Relaxed crystal structures

TeI (C2/m), relaxed in r2SCAN+rVV10:
{"group": "C2/m", "cell": {"a": 15.009, "b": 4.165, "c": 11.371, "beta": 115.17}, "sites": [["Te", "4i", 0.0868, 0, 0.1851], ["Te", "4i", 0.7229, 0, 0.1911], ["I", "4i", 0.4193, 0, 0.1538], ["I", "4i", 0.8521, 0, 0.4489]]}

GaTeI (Pmn21), relaxed in r2SCAN+rVV10:
{"group": "Pmn2_1", "cell": {"a": 4.151, "b": 8.436, "c": 5.968}, "sites": [["Ga", "2a", 0, 0.1152, 0], ["Te", "2a", 0, 0.8475, 0.7743], ["I", "2a", 0, 0.3629, 0.7604]]}

BaTeI (P21/c), relaxed in r2SCAN+rVV10:
{"group": "P2_1/c", "cell": {"a": 9.776, "b": 4.919, "c": 9.815, "beta": 90.07}, "sites": [["Ba", "4e", 0.2565, 0.7069, 0.1281], ["Te", "4e", 0.0012, 0.1767, 0.1174], ["I", "4e", 0.3737, 0.2396, 0.3747]]}

Li4(I2)(TeO3)2 (P21/c), relaxed in r2SCAN+rVV10:
{"group": "P2_1/c", "cell": {"a": 11.507, "b": 9.497, "c": 4.976, "beta": 103.24}, "sites": [["Li", "4e", 0.0784, 0.3424, 0.851], ["Li", "4e", 0.0831, 0.6579, 0.8536], ["Te", "4e", 0.1937, 0.0025, 0.9056], ["O", "4e", 0.1651, 0.0017, 0.2581], ["O", "4e", 0.0938, 0.1497, 0.7493], ["O", "4e", 0.0986, 0.8508, 0.7522], ["I", "4e", 0.4953, 0.1237, 0.6427]]}

RaTeI (P21/c), relaxed in r2SCAN+rVV10:
{"group": "P2_1/c", "cell": {"a": 10.012, "b": 5.04, "c": 9.995, "beta": 89.92}, "sites": [["Ra", "4e", 0.2565, 0.7043, 0.1291], ["Te", "4e", 0.001, 0.1712, 0.1154], ["I", "4e", 0.3744, 0.2396, 0.3751]]}

Ba5Te4I6 (P4/n), relaxed in r2SCAN+rVV10:
{"group": "P4/n", "origin": 2, "cell": {"a": 11.12, "c": 9.652}, "sites": [["Ba", "2c", 0.25, 0.25, 0.7455], ["Ba", "8g", 0.3358, 0.9461, 0.2572], ["Te", "8g", 0.5552, 0.8809, 0], ["I", "2a", 0.25, 0.75, 0], ["I", "2c", 0.25, 0.25, 0.3676], ["I", "8g", 0.4537, 0.6539, 0.3718]]}

Ba5Te4I4Cl2 (P4/n), relaxed in r2SCAN+rVV10:
{"group": "P4/n", "origin": 2, "cell": {"a": 10.969, "c": 9.418}, "sites": [["Ba", "2c", 0.25, 0.25, 0.7183], ["Ba", "8g", 0.3248, 0.9434, 0.2479], ["Te", "8g", 0.554, 0.8795, 0.0059], ["Cl", "2a", 0.25, 0.75, 0], ["Cl", "2c", 0.25, 0.25, 0.3652], ["I", "8g", 0.4555, 0.656, 0.3769]]}

Ba10Te8I9Cl3 (P4), relaxed in r2SCAN+rVV10:
{"group": "P4", "cell": {"a": 11.01, "c": 9.463}, "sites": [["Ba", "1a", 0, 0, 0.72], ["Ba", "1b", 0.5, 0.5, 0.2634], ["Ba", "4d", 0.0763, 0.6937, 0.2566], ["Ba", "4d", 0.4242, 0.8141, 0.7623], ["Te", "4d", 0.2987, 0.6362, 0.0083], ["Te", "4d", 0.192, 0.876, 1.0012], ["Cl", "2c", 0, 0.5, 0.0121], ["Cl", "1a", 0, 0, 0.3726], ["I", "1b", 0.5, 0.5, 0.6474], ["I", "4d", 0.2049, 0.4066, 0.3823], ["I", "4d", 0.2936, 0.0957, 0.6297]]}

RaTeI (P4bm), relaxed in r2SCAN:
{"group": "P4bm", "cell": {"a": 10.133, "c": 10.128}, "sites": [["Ra", "2a", 0, 0, 0.2578], ["Ra", "2b", 0.5, 0, 0.254], ["Ra", "4c", 0.2737, 0.7737, 0.7456], ["Te", "8d", 0.4562, 0.2464, 0.0025], ["I", "4c", 0.2543, 0.7543, 0.375], ["I", "2a", 0, 0, 0.6315], ["I", "2b", 0.5, 0, 0.6183]]}

Ra5Ba3Te8I8 (Cm), relaxed in r2SCAN:
{"group": "Cm", "cell": {"a": 14.243, "b": 14.246, "c": 10.015, "beta": 89.9}, "sites": [["Ba", "2a", 0.0037, 0, 0.2479], ["Ba", "2a", 0.5, 0, 0.249], ["Ba", "2a", 0.2763, 0, 0.7463], ["Ra", "2a", 0.7266, 0, 0.7458], ["Ra", "4b", 0.0009, 0.2266, 0.7421], ["Ra", "4b", 0.2511, 0.2509, 0.2597], ["Te", "4b", 0.1011, 0.3558, 0.0028], ["Te", "4b", 0.8977, 0.3575, 0.0018], ["Te", "4b", 0.1487, 0.1013, -0.0006], ["Te", "4b", 0.8598, 0.1014, 0.0033], ["I", "2a", 0.2558, 0, 0.3755], ["I", "2a", 0.7441, 0, 0.3725], ["I", "4b", 0.0011, 0.2443, 0.3703], ["I", "4b", 0.2514, 0.2475, 0.6332], ["I", "2a", -0.0001, 0, 0.6105], ["I", "2a", 0.4982, 0, 0.6136]]}

Ra5Ba3Te8I8 (Cm), relaxed in r2SCAN+rVV10:
{"group": "Cm", "cell": {"a": 14.062, "b": 14.063, "c": 9.94, "beta": 89.93}, "sites": [["Ba", "2a", 0.0037, 0, 0.2479], ["Ba", "2a", 0.4994, 0, 0.2487], ["Ba", "2a", 0.2715, 0, 0.74], ["Ra", "2a", 0.7281, 0, 0.7435], ["Ra", "4b", -0.0001, 0.2296, 0.7383], ["Ra", "4b", 0.2505, 0.2514, 0.2581], ["Te", "4b", 0.1013, 0.3566, 0.0007], ["Te", "4b", 0.8942, 0.3589, -0.0008], ["Te", "4b", 0.1479, 0.1032, -0.0029], ["Te", "4b", 0.8613, 0.1032, 0.0011], ["I", "2a", 0.2547, 0, 0.3719], ["I", "2a", 0.7458, 0, 0.371], ["I", "4b", 0.0004, 0.2455, 0.3677], ["I", "4b", 0.2504, 0.2477, 0.6304], ["I", "2a", 0.0029, 0, 0.6104], ["I", "2a", 0.4973, 0, 0.6129]]}

RaTeI (P4bm), relaxed in r2SCAN+rVV10:
{"group": "P4bm", "cell": {"a": 10.003, "c": 10.049}, "sites": [["Ra", "2a", 0, 0, 0.2585], ["Ra", "2b", 0.5, 0, 0.2554], ["Ra", "4c", 0.2708, 0.7708, 0.7434], ["Te", "8d", 0.4592, 0.2471, 0.0021], ["I", "4c", 0.2533, 0.7533, 0.3744], ["I", "2a", 0, 0, 0.6306], ["I", "2b", 0.5, 0, 0.6197]]}

RaTeI (Pnma), relaxed in r2SCAN+rVV10:
{"group": "Pnma", "cell": {"a": 9.902, "b": 20.056, "c": 5.016}, "sites": [["Ra", "8d", 0.1249, 0.1225, 0.749], ["I", "8d", 0.3748, 0.0623, 0.2408], ["Te", "4c", 0.1247, 0.25, 0.2491], ["Te", "4c", 0.875, 0.25, 0.8925]]}

RaTeI (Pma2), relaxed in r2SCAN+rVV10:
{"group": "Pma2", "cell": {"a": 9.907, "b": 5.035, "c": 10.067}, "sites": [["Te", "2a", 0, 0, 0.0019], ["Te", "2c", 0.25, 0.3769, 0], ["Ra", "2b", 0, 0.5, 0.2549], ["Ra", "2c", 0.25, 0.9374, 0.7418], ["I", "2c", 0.25, 0.9899, 0.3733], ["I", "2b", 0, 0.5, 0.6226]]}

RaTeI (C2/m), relaxed in r2SCAN+rVV10:
{"group": "C2/m", "cell": {"a": 14.104, "b": 14.103, "c": 10.619, "beta": 109.38}, "sites": [["Ra", "4i", 0.0631, 0, 0.2522], ["Ra", "4i", 0.5628, 0, 0.2522], ["Ra", "8j", 0.3147, 0.2502, 0.2588], ["Te", "8j", 0.1018, 0.3508, 0], ["Te", "8j", 0.1492, 0.1018, 0], ["I", "4i", 0.3469, 0, 0.3759], ["I", "4i", 0.8408, 0, 0.3759], ["I", "8j", 0.0934, 0.2469, 0.3737]]}

BaTeI (C2/m), relaxed in r2SCAN:
{"group": "C2/m", "cell": {"a": 13.963, "b": 13.963, "c": 10.469, "beta": 109.46}, "sites": [["Ba", "4i", 0.0629, 0, 0.2508], ["Ba", "4i", 0.5624, 0, 0.2507], ["Ba", "8j", 0.3143, 0.2502, 0.2572], ["Te", "8j", 0.103, 0.3525, 0], ["Te", "8j", 0.1475, 0.103, 0], ["I", "4i", 0.3474, 0, 0.3755], ["I", "4i", 0.84, 0, 0.3755], ["I", "8j", 0.0934, 0.2462, 0.3739]]}
